Relaxed structures: Pnma CoB(110) on Pnma NiSi(111)

5 cells of CoB(110) on 3 of NiSi(111), with [1-1-2] along [1-21]; the film is strained by +3.0% and −4.1% in the plane and +0.4% along its normal. The learned potential PET-MAD placed the film on the substrate, for up to three pairs of terminations. DFT then relaxed up to 6 Å on each side of the interface, with the rest of the substrate held and the rest of the film rigid, and the same atoms of each slab alone.

The interface (80 B, 80 Co, 60 Ni and 60 Si atoms), relaxed in r2SCAN+rVV10:
280
Lattice="-7.9145 6.2264 0 -10.3782 -6.2264 0 0 0 35.84" pbc="T T F"
Si -13.395 -3.519 7.008
Si -7.297 -3.519 7.008
Si -9.114 2.707 7.008
Ni -11.762 -5.082 7.2
Si -15.173 -0.509 7.177
Si -9.075 -0.509 7.177
Si -2.977 -0.509 7.177
Si -17.512 0.235 7.189
Si -11.414 0.235 7.189
Si -5.316 0.235 7.189
Ni -13.579 1.145 7.2
Ni -7.481 1.145 7.2
Ni -12.952 -1.359 7.45
Ni -6.854 -1.359 7.45
Ni -8.671 4.868 7.45
Si -11.105 -2.794 7.579
Si -5.008 -2.794 7.579
Si -6.825 3.432 7.579
Ni -15.048 -2.516 8.316
Ni -8.95 -2.517 8.316
Ni -10.767 3.71 8.316
Ni -15.905 1.226 8.637
Ni -9.808 1.226 8.637
Ni -3.71 1.226 8.637
Si -11.829 -4.651 9.381
Si -13.646 1.576 9.381
Si -7.549 1.576 9.381
Ni -18.052 0.023 9.549
Ni -11.955 0.023 9.549
Ni -5.857 0.023 9.549
Si -13.351 -1.756 9.696
Si -7.253 -1.756 9.696
Si -15.795 -0.771 9.731
Si -9.698 -0.771 9.731
Si -3.6 -0.771 9.731
Si -9.07 4.47 9.696
Ni -11.099 -2.508 9.947
Ni -5.002 -2.508 9.947
Ni -6.819 3.718 9.947
Si -9.395 -4.035 10.094
Si -11.212 2.192 10.094
Si -5.114 2.192 10.094
Ni -13.258 -3.738 10.867
Ni -7.161 -3.738 10.867
Ni -8.978 2.489 10.867
Ni -14.107 0.007 11.101
Ni -8.01 0.007 11.101
Ni -1.912 0.007 11.101
Si -10.043 -5.916 11.829
Si -11.86 0.31 11.829
Si -5.763 0.31 11.829
Ni -16.249 -1.217 12.04
Ni -10.151 -1.217 12.04
Ni -4.054 -1.217 12.04
Si -11.56 -2.981 12.183
Si -5.462 -2.981 12.183
Si -14.001 -1.977 12.242
Si -7.903 -1.977 12.242
Si -7.279 3.246 12.183
Si -9.72 4.249 12.242
Ni -9.312 -3.74 12.386
Ni -11.129 2.486 12.386
Ni -5.031 2.486 12.386
Si -15.517 0.959 12.597
Si -9.42 0.959 12.597
Si -3.322 0.959 12.597
Ni -11.45 -4.98 13.338
Ni -13.262 1.256 13.303
Ni -7.168 1.294 13.284
Ni -6.158 -1.224 13.509
Ni -12.302 -1.238 13.585
Ni -8.017 5.001 13.603
Si -10.056 -0.938 14.316
Si -3.974 -0.935 14.346
Si -16.159 -0.925 14.382
Ni -8.31 -2.5 14.484
Ni -10.155 3.792 14.52
Si -9.782 -4.167 14.68
Si -12.244 -3.239 14.697
Si -5.999 -3.202 14.66
Ni -14.423 -2.439 14.678
Si -11.561 2.012 14.729
Si -5.503 2.027 14.726
Si -7.928 3.025 14.839
Si -7.614 -0.288 14.855
Ni -15.427 1.243 14.915
Ni -3.289 1.241 14.86
Ni -9.32 1.262 14.867
Si -13.682 -0.248 15.042
Si -1.538 -0.26 15.107
Ni -11.447 0.017 15.838
Ni -5.377 0.018 15.829
Ni -17.625 0.13 15.824
Ni -10.628 -2.432 16.058
Ni -6.199 3.76 16.11
Ni -4.346 -2.462 16.16
Ni -6.708 -3.439 16.728
Si -8.389 -1.955 16.663
Si -9.976 4.108 16.784
Ni -12.859 -3.519 16.879
Ni -7.659 0.114 16.947
Si -9.807 0.96 17.14
Ni -13.954 0.286 17.158
Si -3.64 0.712 17.168
Si -16.106 1.205 17.279
Ni -8.251 2.589 17.298
Si -10.629 -4.282 17.413
Ni -1.434 -0.025 17.398
Si -6.122 1.705 17.422
Si -14.605 -2.046 17.492
Si -12.093 -1.395 17.529
Si -12.678 2.013 17.646
Si -7.324 4.947 17.633
Si -5.923 -1.414 17.657
Ni -9.918 -0.99 18.035
Ni -10.676 2.651 18.255
Ni -3.517 -1.24 18.395
Ni -8.858 -3.176 18.498
Ni -15.78 -0.476 18.692
Ni -4.326 2.204 18.67
Co -12.179 -4.514 19.102
Co -6.457 -3.276 19.144
Co -8.828 4.231 19.069
Co -13.284 -0.777 19.223
Co -7.629 0.559 19.174
B -13.298 -2.783 19.37
B -7.711 -1.56 19.4
B -2.002 -0.266 19.443
B -14.414 0.941 19.372
B -8.865 2.215 19.433
B -11.291 -0.331 19.531
B -12.361 3.426 19.514
B -10.302 -4.091 19.589
B -5.679 0.955 19.561
B -6.801 4.634 19.667
Co -5.694 -1.052 19.896
Co -12.441 1.43 19.914
Co -10.39 -6.093 20.008
Co -11.408 -2.318 20.003
Co -6.86 2.685 20.012
Co -8.333 -4.674 20.323
Co -15.163 -2.156 20.357
Co -9.447 -0.885 20.369
Co -3.747 0.387 20.352
Co -10.567 2.885 20.528
B -9.48 -2.916 20.643
B -3.785 -1.594 20.65
B -16.348 -0.423 20.727
B -10.591 0.85 20.683
B -4.901 2.109 20.714
B -13.226 -1.741 20.933
B -7.492 -0.481 20.878
B -1.785 0.783 20.915
B -14.303 1.988 20.895
B -8.611 3.294 20.905
Co -13.28 -3.712 21.271
Co -7.542 -2.473 21.258
Co -14.387 0.028 21.293
Co -8.674 1.286 21.288
Co -9.755 5.035 21.308
Co -5.032 -2.917 21.616
Co -6.147 0.817 21.646
Co -10.752 -4.166 21.653
Co -11.869 -0.423 21.662
Co -7.231 4.56 21.693
B -11.913 -2.429 22.043
B -6.197 -1.181 22.03
B -0.453 0.078 22.047
B -13.007 1.312 22.042
B -7.289 2.565 22.042
B -8.795 -3.731 22.19
B -15.632 -1.241 22.219
B -9.914 0.012 22.217
B -4.176 1.27 22.206
B -11.027 3.785 22.259
Co -9.96 -2.002 22.593
Co -4.252 -0.738 22.591
Co -16.778 0.5 22.607
Co -11.064 1.733 22.628
Co -5.326 2.987 22.608
Co -7.963 -0.548 22.949
Co -13.694 -1.791 22.965
Co -2.227 0.712 22.97
Co -14.777 1.952 22.959
Co -9.069 3.199 22.963
B -8.021 -2.551 23.338
B -9.114 1.188 23.347
B -3.377 2.435 23.346
B -2.297 -1.281 23.363
B -14.845 -0.055 23.351
B -10.635 -5.09 23.523
B -11.726 -1.356 23.519
B -6.003 -0.111 23.52
B -12.822 2.385 23.516
B -7.096 3.62 23.535
Co -11.792 -3.363 23.906
Co -6.058 -2.118 23.906
Co -12.882 0.373 23.906
Co -7.148 1.618 23.906
Co -8.238 5.354 23.906
Co -9.261 -3.801 24.292
Co -16.085 -1.31 24.292
Co -10.351 -0.065 24.292
Co -4.617 1.18 24.292
Co -11.441 3.671 24.292
B -10.436 -2.059 24.652
B -4.702 -0.814 24.652
B -17.261 0.432 24.652
B -11.526 1.677 24.652
B -5.792 2.922 24.652
B -7.311 -3.363 24.84
B -14.136 -0.873 24.84
B -8.401 0.372 24.84
B -2.667 1.618 24.84
B -9.492 4.108 24.84
Co -14.219 -2.881 25.225
Co -8.485 -1.635 25.225
Co -2.751 -0.39 25.225
Co -15.309 0.855 25.225
Co -9.575 2.1 25.225
Co -11.114 -5.182 25.571
Co -12.204 -1.447 25.571
Co -6.47 -0.201 25.571
Co -13.294 2.289 25.571
Co -7.56 3.534 25.571
B -12.267 -3.449 25.986
B -6.533 -2.203 25.986
B -13.357 0.287 25.986
B -7.623 1.533 25.986
B -8.713 5.268 25.986
B -9.174 -4.764 26.14
B -10.264 -1.028 26.14
B -4.53 0.217 26.14
B -11.355 2.708 26.14
B -5.62 3.953 26.14
Co -10.339 -3.025 26.467
Co -4.604 -1.78 26.467
Co -17.163 -0.535 26.467
Co -11.429 0.711 26.467
Co -5.695 1.956 26.467
Co -7.761 -3.483 26.898
Co -14.585 -0.992 26.898
Co -8.851 0.253 26.898
Co -3.117 1.498 26.898
Co -9.941 3.989 26.898
B -8.926 -1.736 27.244
B -3.191 -0.491 27.244
B -15.75 0.754 27.244
B -10.016 2 27.244
B -4.282 3.245 27.244
B -11.61 -4.298 27.605
B -5.876 -3.053 27.605
B -12.7 -0.562 27.605
B -6.966 0.683 27.605
B -8.056 4.419 27.605
Co -12.705 -2.571 27.834
Co -6.971 -1.326 27.834
Co -1.237 -0.081 27.834
Co -13.795 1.165 27.834
Co -8.061 2.41 27.834
Co -9.685 -4.84 28.104
Co -10.775 -1.105 28.104
Co -5.041 0.14 28.104
Co -11.865 2.631 28.104
Co -6.131 3.876 28.104
B -10.788 -3.068 28.53
B -5.054 -1.823 28.53
B -11.878 0.668 28.53
B -6.144 1.913 28.53
B -7.234 5.649 28.53
B -7.773 -4.424 28.717
B -14.597 -1.933 28.717
B -8.863 -0.688 28.717
B -3.129 0.557 28.717
B -9.953 3.048 28.717
Co -8.906 -2.684 28.908
Co -3.172 -1.438 28.908
Co -15.731 -0.193 28.908
Co -9.996 1.052 28.908
Co -4.262 2.297 28.908

The strained slab of Pnma CoB(110) alone (80 B and 80 Co atoms), relaxed in r2SCAN+rVV10:
160
Lattice="-7.9145 6.2264 0 -10.3782 -6.2264 0 0 0 23.04" pbc="T T F"
Co -12.247 -4.511 6.647
Co -6.513 -3.265 6.647
Co -13.337 -0.775 6.647
Co -7.603 0.471 6.647
Co -8.693 4.206 6.647
B -13.371 -2.78 6.878
B -7.638 -1.535 6.878
B -1.903 -0.29 6.878
B -14.461 0.956 6.878
B -8.728 2.201 6.878
B -10.363 -4.123 7.059
B -11.453 -0.387 7.059
B -5.719 0.858 7.059
B -12.544 3.349 7.059
B -6.809 4.594 7.059
Co -10.369 -6.09 7.488
Co -11.459 -2.354 7.488
Co -5.725 -1.109 7.488
Co -12.549 1.382 7.488
Co -6.815 2.627 7.488
Co -8.44 -4.623 7.761
Co -15.264 -2.132 7.761
Co -9.53 -0.887 7.761
Co -3.796 0.358 7.761
Co -10.62 2.849 7.762
B -9.522 -2.902 7.979
B -3.788 -1.656 7.979
B -16.347 -0.411 7.98
B -10.612 0.834 7.979
B -4.878 2.079 7.98
B -13.29 -1.71 8.34
B -7.556 -0.465 8.34
B -1.822 0.78 8.34
B -14.38 2.026 8.34
B -8.646 3.271 8.34
Co -13.344 -3.715 8.683
Co -7.609 -2.469 8.683
Co -14.434 0.021 8.683
Co -8.7 1.266 8.683
Co -9.79 5.002 8.683
Co -10.774 -4.181 9.126
Co -5.04 -2.936 9.126
Co -11.864 -0.445 9.126
Co -6.13 0.8 9.126
Co -7.221 4.536 9.126
B -11.944 -2.442 9.473
B -6.21 -1.197 9.473
B -0.476 0.049 9.473
B -13.035 1.294 9.473
B -7.3 2.539 9.473
B -8.839 -3.743 9.615
B -15.664 -1.252 9.615
B -9.93 -0.007 9.615
B -4.195 1.238 9.615
B -11.02 3.729 9.615
Co -10 -2.018 10.025
Co -4.265 -0.773 10.025
Co -16.824 0.473 10.025
Co -11.09 1.718 10.025
Co -5.356 2.963 10.025
Co -13.731 -1.812 10.374
Co -7.997 -0.567 10.374
Co -2.263 0.678 10.374
Co -14.822 1.923 10.374
Co -9.088 3.169 10.374
B -8.064 -2.571 10.762
B -2.329 -1.326 10.762
B -14.888 -0.08 10.762
B -9.154 1.165 10.762
B -3.42 2.41 10.762
B -10.68 -5.124 10.96
B -11.77 -1.388 10.96
B -6.036 -0.143 10.96
B -12.86 2.348 10.96
B -7.126 3.593 10.96
Co -11.831 -3.39 11.328
Co -6.097 -2.144 11.328
Co -12.922 0.346 11.328
Co -7.187 1.591 11.328
Co -8.277 5.327 11.328
Co -9.3 -3.828 11.714
Co -16.125 -1.337 11.714
Co -10.39 -0.092 11.714
Co -4.656 1.154 11.714
Co -11.48 3.644 11.714
B -10.476 -2.085 12.074
B -4.741 -0.84 12.074
B -17.3 0.405 12.074
B -11.566 1.651 12.074
B -5.832 2.896 12.074
B -7.351 -3.39 12.262
B -14.175 -0.899 12.262
B -8.441 0.346 12.262
B -2.707 1.591 12.262
B -9.531 4.082 12.262
Co -14.258 -2.907 12.647
Co -8.524 -1.662 12.647
Co -2.79 -0.416 12.647
Co -15.349 0.829 12.647
Co -9.614 2.074 12.647
Co -11.153 -5.209 12.993
Co -12.244 -1.473 12.993
Co -6.51 -0.228 12.993
Co -13.334 2.263 12.993
Co -7.6 3.508 12.993
B -12.307 -3.475 13.408
B -6.573 -2.23 13.408
B -13.397 0.261 13.408
B -7.663 1.506 13.408
B -8.753 5.242 13.408
B -9.214 -4.79 13.562
B -10.304 -1.054 13.562
B -4.57 0.191 13.562
B -11.394 2.682 13.562
B -5.66 3.927 13.562
Co -10.378 -3.052 13.889
Co -4.644 -1.806 13.889
Co -17.203 -0.561 13.889
Co -11.468 0.684 13.889
Co -5.734 1.93 13.889
Co -7.8 -3.509 14.319
Co -14.625 -1.019 14.319
Co -8.891 0.226 14.319
Co -3.156 1.472 14.319
Co -9.981 3.962 14.319
B -8.965 -1.763 14.666
B -3.231 -0.517 14.666
B -15.79 0.728 14.666
B -10.055 1.973 14.666
B -4.321 3.219 14.666
B -11.649 -4.325 15.027
B -5.915 -3.079 15.027
B -12.739 -0.589 15.027
B -7.005 0.657 15.027
B -8.095 4.392 15.027
Co -12.745 -2.598 15.256
Co -7.011 -1.352 15.256
Co -1.276 -0.107 15.256
Co -13.835 1.138 15.256
Co -8.101 2.383 15.256
Co -9.724 -4.867 15.526
Co -10.814 -1.131 15.526
Co -5.08 0.114 15.526
Co -11.904 2.605 15.526
Co -6.17 3.85 15.526
B -10.827 -3.095 15.952
B -5.093 -1.849 15.952
B -11.918 0.641 15.952
B -6.183 1.887 15.952
B -7.274 5.622 15.952
B -7.812 -4.45 16.139
B -14.637 -1.96 16.139
B -8.903 -0.714 16.139
B -3.168 0.531 16.139
B -9.993 3.022 16.139
Co -8.946 -2.71 16.33
Co -3.211 -1.465 16.33
Co -15.77 -0.22 16.33
Co -10.036 1.026 16.33
Co -4.302 2.271 16.33

The interface (80 B, 80 Co, 60 Ni and 60 Si atoms), relaxed in r2SCAN+rVV10:
280
Lattice="-7.9145 6.2264 0 -10.3782 -6.2264 0 0 0 35.84" pbc="T T F"
Si -13.395 -3.519 6.947
Si -7.297 -3.519 6.947
Si -9.114 2.707 6.947
Ni -11.762 -5.082 7.138
Si -15.173 -0.509 7.115
Si -9.075 -0.509 7.115
Si -2.977 -0.509 7.115
Si -17.512 0.235 7.127
Si -11.414 0.235 7.127
Si -5.316 0.235 7.127
Ni -13.579 1.145 7.138
Ni -7.481 1.145 7.138
Ni -12.952 -1.359 7.388
Ni -6.854 -1.359 7.388
Ni -8.671 4.868 7.388
Si -11.105 -2.794 7.517
Si -5.008 -2.794 7.517
Si -6.825 3.432 7.517
Ni -15.048 -2.516 8.255
Ni -8.95 -2.517 8.255
Ni -10.767 3.71 8.255
Ni -15.905 1.226 8.575
Ni -9.808 1.226 8.575
Ni -3.71 1.226 8.575
Si -11.829 -4.651 9.319
Si -13.646 1.576 9.319
Si -7.549 1.576 9.319
Ni -18.052 0.023 9.487
Ni -11.955 0.023 9.487
Ni -5.857 0.023 9.487
Si -13.351 -1.756 9.634
Si -7.253 -1.756 9.634
Si -9.07 4.47 9.634
Si -15.795 -0.771 9.669
Si -9.698 -0.771 9.669
Si -3.6 -0.771 9.669
Ni -11.099 -2.508 9.885
Ni -5.002 -2.508 9.885
Ni -6.819 3.718 9.885
Si -9.395 -4.035 10.032
Si -11.212 2.192 10.032
Si -5.114 2.192 10.032
Ni -13.258 -3.738 10.805
Ni -7.161 -3.738 10.805
Ni -8.978 2.489 10.805
Ni -14.107 0.007 11.04
Ni -8.01 0.007 11.04
Ni -1.912 0.007 11.04
Si -10.043 -5.916 11.767
Si -11.86 0.31 11.767
Si -5.763 0.31 11.767
Ni -16.249 -1.217 11.978
Ni -10.151 -1.217 11.978
Ni -4.054 -1.217 11.978
Si -11.56 -2.981 12.121
Si -5.462 -2.981 12.121
Si -7.279 3.246 12.121
Si -14.001 -1.977 12.181
Si -7.903 -1.977 12.181
Si -9.72 4.249 12.181
Ni -9.312 -3.74 12.324
Ni -11.129 2.486 12.324
Ni -5.031 2.486 12.324
Si -15.517 0.959 12.535
Si -9.42 0.959 12.535
Si -3.322 0.959 12.535
Ni -13.273 1.279 13.226
Ni -7.165 1.256 13.242
Ni -11.457 -4.965 13.252
Ni -12.276 -1.23 13.487
Ni -6.187 -1.23 13.52
Ni -8 4.997 13.519
Si -16.197 -0.935 14.313
Si -10.065 -0.938 14.277
Si -3.961 -0.9 14.285
Ni -14.474 -2.473 14.442
Ni -8.368 -2.453 14.427
Ni -10.164 3.772 14.484
Si -11.611 2.061 14.631
Si -7.894 3 14.64
Si -9.78 -4.237 14.667
Si -12.18 -3.207 14.682
Si -6.117 -3.212 14.669
Si -5.483 1.963 14.67
Ni -15.446 1.254 14.844
Ni -9.336 1.255 14.766
Si -13.706 -0.253 14.868
Si -1.507 -0.296 14.944
Ni -3.224 1.242 14.912
Si -7.556 -0.23 14.999
Ni -11.467 0.073 15.727
Ni -17.6 0.009 15.896
Ni -5.307 0.024 15.87
Ni -4.452 -2.413 16.028
Ni -10.503 -2.487 16.087
Ni -6.252 3.728 16.053
Si -14.44 -1.859 16.622
Si -8.219 -2.11 16.658
Ni -8.345 2.524 16.843
Ni -6.524 -3.617 16.924
Ni -12.756 -3.424 16.91
Si -10.246 4.027 16.874
Ni -13.75 0.249 17.025
Si -9.722 0.775 16.977
Ni -1.72 0.067 17.118
Ni -7.449 -0.022 17.214
Si -15.987 1.021 17.181
Si -3.882 1.131 17.279
Si -12.15 1.894 17.29
Si -10.68 -4.481 17.386
Si -12.015 -1.273 17.496
Si -7.755 4.659 17.561
Si -5.86 -1.566 17.753
Si -6.3 1.906 17.82
Ni -9.758 -1.103 18.033
Ni -15.982 -0.989 18.024
Ni -3.737 -0.887 18.219
Ni -8.966 -3.468 18.27
Ni -10.238 2.35 18.427
Ni -4.412 3.102 18.402
B -13.783 1.354 18.777
B -12.793 -2.566 18.909
B -8.224 2.664 18.902
B -1.142 0.154 18.98
B -8.176 -1.495 19.088
Co -13.851 -0.74 19.221
Co -8.38 0.668 19.229
Co -2.431 1.652 19.16
Co -9.313 4.437 19.21
Co -6.912 -3.102 19.314
Co -5.717 0.122 19.469
Co -12.432 2.619 19.606
Co -6.785 3.846 19.633
Co -11.506 -1.168 19.716
Co -10.333 -4.799 19.785
B -5.617 -1.829 19.949
B -11.501 -3.159 20.022
B -12.566 0.621 19.968
B -6.915 1.829 19.995
B -7.853 5.62 19.99
B -8.373 -4.387 20.082
B -15.26 -1.901 20.088
B -9.579 -0.64 20.117
B -3.842 0.541 20.123
B -10.606 3.121 20.231
Co -9.538 -2.605 20.539
Co -16.362 -0.166 20.53
Co -3.796 -1.413 20.633
Co -10.673 1.052 20.61
Co -4.973 2.247 20.6
Co -14.368 1.247 20.849
Co -13.347 -2.522 20.885
Co -7.495 -1.214 20.897
Co -1.802 0.035 20.913
Co -8.677 2.529 20.895
B -14.462 -0.754 21.246
B -3.003 1.702 21.242
B -7.603 -3.24 21.273
B -8.731 0.501 21.271
B -9.806 4.258 21.317
B -5.587 -0.763 21.435
B -10.224 -5.809 21.52
B -11.355 -2.081 21.514
B -12.425 1.689 21.472
B -6.713 2.915 21.492
Co -5.651 -2.8 21.814
Co -12.509 -0.312 21.848
Co -6.763 0.928 21.845
Co -11.413 -4.042 21.886
Co -7.84 4.668 21.858
Co -8.877 -4.494 22.204
Co -15.713 -2.016 22.221
Co -9.983 -0.771 22.235
Co -4.244 0.482 22.261
Co -11.067 2.975 22.273
B -10.033 -2.76 22.622
B -4.313 -1.513 22.629
B -16.842 -0.272 22.613
B -11.137 0.972 22.62
B -5.394 2.216 22.621
B -6.907 -4.059 22.765
B -13.751 -1.573 22.773
B -8.027 -0.319 22.779
B -2.284 0.919 22.785
B -9.098 3.413 22.792
Co -8.077 -2.332 23.15
Co -14.896 0.159 23.141
Co -2.335 -1.077 23.172
Co -9.168 1.402 23.159
Co -3.429 2.649 23.158
Co -10.706 -5.862 23.539
Co -11.812 -2.126 23.545
Co -6.085 -0.883 23.516
Co -12.909 1.611 23.534
Co -7.162 2.854 23.538
B -11.868 -4.131 23.925
B -6.133 -2.886 23.925
B -12.958 -0.395 23.925
B -7.224 0.85 23.925
B -8.314 4.586 23.925
B -9.837 -1.704 24.103
B -4.102 -0.459 24.103
B -16.661 0.787 24.103
B -10.927 2.032 24.103
B -5.193 3.277 24.103
Co -9.916 -3.703 24.477
Co -4.182 -2.457 24.477
Co -16.74 -1.212 24.477
Co -11.006 0.033 24.477
Co -5.272 1.278 24.477
Co -7.383 -4.138 24.833
Co -14.207 -1.648 24.833
Co -8.473 -0.402 24.833
Co -2.739 0.843 24.833
Co -9.564 3.333 24.833
B -8.542 -2.389 25.22
B -2.808 -1.143 25.22
B -15.367 0.102 25.22
B -9.632 1.347 25.22
B -3.898 2.593 25.22
B -11.188 -4.964 25.433
B -12.278 -1.228 25.433
B -6.543 0.017 25.433
B -13.368 2.508 25.433
B -7.634 3.753 25.433
Co -12.344 -3.228 25.813
Co -6.61 -1.983 25.813
Co -13.434 0.508 25.813
Co -7.7 1.753 25.813
Co -8.79 5.489 25.813
Co -9.229 -5.509 26.103
Co -10.32 -1.773 26.103
Co -4.585 -0.528 26.103
Co -11.41 1.963 26.103
Co -5.676 3.208 26.103
B -10.393 -3.805 26.523
B -4.659 -2.56 26.523
B -11.483 -0.069 26.523
B -5.749 1.176 26.523
B -6.839 4.912 26.523
B -14.105 -2.593 26.735
B -8.371 -1.347 26.735
B -2.637 -0.102 26.735
B -15.195 1.143 26.735
B -9.461 2.388 26.735
Co -8.424 -3.341 27.02
Co -15.248 -0.851 27.02
Co -9.514 0.394 27.02
Co -3.779 1.639 27.02
Co -10.604 4.13 27.02
Co -11.662 -5.079 27.48
Co -12.752 -1.344 27.48
Co -7.018 -0.098 27.48
Co -13.842 2.392 27.48
Co -8.108 3.638 27.48
B -12.812 -3.347 27.959
B -7.077 -2.102 27.959
B -13.902 0.388 27.959
B -8.168 1.634 27.959
B -9.258 5.37 27.959
B -9.785 -4.661 28.121
B -10.875 -0.925 28.121
B -5.141 0.32 28.121
B -11.965 2.81 28.121
B -6.231 4.056 28.121
Co -10.861 -2.934 28.225
Co -5.127 -1.689 28.225
Co -17.685 -0.444 28.225
Co -11.951 0.802 28.225
Co -6.217 2.047 28.225
Co -14.724 -2.676 28.614
Co -8.99 -1.431 28.614
Co -3.256 -0.185 28.614
Co -15.814 1.06 28.614
Co -10.08 2.305 28.614
B -8.981 -3.356 28.959
B -15.805 -0.866 28.959
B -10.071 0.38 28.959
B -4.337 1.625 28.959
B -11.161 4.115 28.959

The strained slab of Pnma CoB(110) alone (80 B and 80 Co atoms), relaxed in r2SCAN+rVV10:
160
Lattice="-7.9145 6.2264 0 -10.3782 -6.2264 0 0 0 23.04" pbc="T T F"
B -12.797 -2.435 6.52
B -7.063 -1.189 6.52
B -1.329 0.056 6.52
B -13.888 1.301 6.52
B -8.153 2.547 6.52
Co -7.078 -3.217 6.812
Co -13.903 -0.726 6.812
Co -8.169 0.519 6.812
Co -2.434 1.764 6.812
Co -9.259 4.255 6.812
Co -10.401 -4.905 7.272
Co -11.491 -1.17 7.272
Co -5.757 0.076 7.272
Co -12.581 2.566 7.272
Co -6.847 3.811 7.272
B -11.435 -3.158 7.39
B -5.701 -1.913 7.39
B -12.525 0.577 7.39
B -6.791 1.823 7.39
B -7.881 5.558 7.39
B -8.492 -4.421 7.695
B -15.316 -1.931 7.695
B -9.582 -0.686 7.695
B -3.848 0.56 7.695
B -10.672 3.05 7.695
Co -9.6 -2.679 8.099
Co -3.866 -1.434 8.099
Co -16.425 -0.189 8.099
Co -10.691 1.057 8.099
Co -4.957 2.302 8.099
Co -13.337 -2.491 8.417
Co -7.603 -1.246 8.417
Co -1.868 -0.001 8.417
Co -14.427 1.245 8.417
Co -8.693 2.49 8.417
B -7.668 -3.251 8.77
B -14.492 -0.761 8.77
B -8.758 0.484 8.77
B -3.024 1.73 8.77
B -9.848 4.22 8.77
B -10.291 -5.828 9.015
B -11.382 -2.092 9.015
B -5.647 -0.847 9.015
B -12.472 1.644 9.015
B -6.738 2.889 9.015
Co -11.466 -4.061 9.389
Co -5.732 -2.816 9.389
Co -12.556 -0.325 9.389
Co -6.822 0.92 9.389
Co -7.912 4.656 9.389
Co -8.917 -4.52 9.751
Co -10.007 -0.784 9.751
Co -4.273 0.461 9.751
Co -11.098 2.952 9.751
Co -5.363 4.197 9.751
B -10.074 -2.785 10.138
B -4.34 -1.54 10.137
B -16.898 -0.294 10.138
B -11.164 0.951 10.138
B -5.43 2.196 10.138
B -6.97 -4.08 10.316
B -13.794 -1.59 10.316
B -8.06 -0.344 10.316
B -2.326 0.901 10.316
B -9.15 3.392 10.316
Co -8.117 -2.356 10.683
Co -2.383 -1.111 10.683
Co -14.942 0.134 10.683
Co -9.207 1.379 10.683
Co -3.473 2.625 10.683
Co -10.755 -5.887 11.061
Co -11.845 -2.151 11.061
Co -6.111 -0.906 11.061
Co -12.935 1.585 11.061
Co -7.201 2.83 11.061
B -11.907 -4.156 11.451
B -6.173 -2.911 11.451
B -12.998 -0.42 11.451
B -7.263 0.825 11.451
B -8.354 4.561 11.451
B -9.876 -1.728 11.629
B -4.142 -0.483 11.629
B -16.701 0.762 11.629
B -10.966 2.007 11.629
B -5.232 3.252 11.629
Co -9.956 -3.728 12.003
Co -4.221 -2.482 12.003
Co -11.046 0.008 12.003
Co -5.311 1.254 12.003
Co -6.402 4.989 12.003
Co -7.423 -4.163 12.36
Co -14.247 -1.672 12.36
Co -8.513 -0.427 12.36
Co -2.779 0.818 12.36
Co -9.603 3.309 12.36
B -8.582 -2.413 12.746
B -2.848 -1.168 12.746
B -15.406 0.077 12.746
B -9.672 1.323 12.746
B -3.938 2.568 12.746
B -11.227 -4.989 12.959
B -12.318 -1.253 12.959
B -6.583 -0.007 12.959
B -13.408 2.483 12.959
B -7.673 3.728 12.959
Co -12.384 -3.253 13.339
Co -6.65 -2.007 13.339
Co -13.474 0.483 13.339
Co -7.74 1.728 13.339
Co -8.83 5.464 13.339
Co -9.269 -5.534 13.629
Co -10.36 -1.798 13.629
Co -4.625 -0.553 13.629
Co -11.45 1.938 13.629
Co -5.715 3.183 13.629
B -10.433 -3.83 14.049
B -4.699 -2.584 14.049
B -11.523 -0.094 14.049
B -5.789 1.151 14.049
B -6.879 4.887 14.049
B -14.145 -2.618 14.261
B -8.411 -1.372 14.261
B -2.677 -0.127 14.261
B -15.235 1.118 14.261
B -9.501 2.364 14.261
Co -8.463 -3.366 14.546
Co -15.288 -0.876 14.546
Co -9.553 0.369 14.546
Co -3.819 1.615 14.546
Co -10.644 4.105 14.546
Co -11.701 -5.104 15.006
Co -12.792 -1.368 15.006
Co -7.057 -0.123 15.006
Co -13.882 2.367 15.006
Co -8.148 3.613 15.006
B -12.851 -3.372 15.485
B -7.117 -2.127 15.485
B -13.942 0.364 15.485
B -8.207 1.609 15.485
B -9.298 5.345 15.485
B -9.825 -4.686 15.647
B -10.915 -0.95 15.647
B -5.181 0.295 15.647
B -12.005 2.786 15.647
B -6.271 4.031 15.647
Co -10.901 -2.959 15.751
Co -5.166 -1.714 15.751
Co -11.991 0.777 15.751
Co -6.257 2.022 15.751
Co -7.347 5.758 15.751
Co -14.764 -2.701 16.14
Co -9.03 -1.455 16.14
Co -3.296 -0.21 16.14
Co -15.854 1.035 16.14
Co -10.12 2.28 16.14
B -9.021 -3.381 16.485
B -15.845 -0.891 16.485
B -10.111 0.355 16.485
B -4.377 1.6 16.485
B -11.201 4.09 16.485
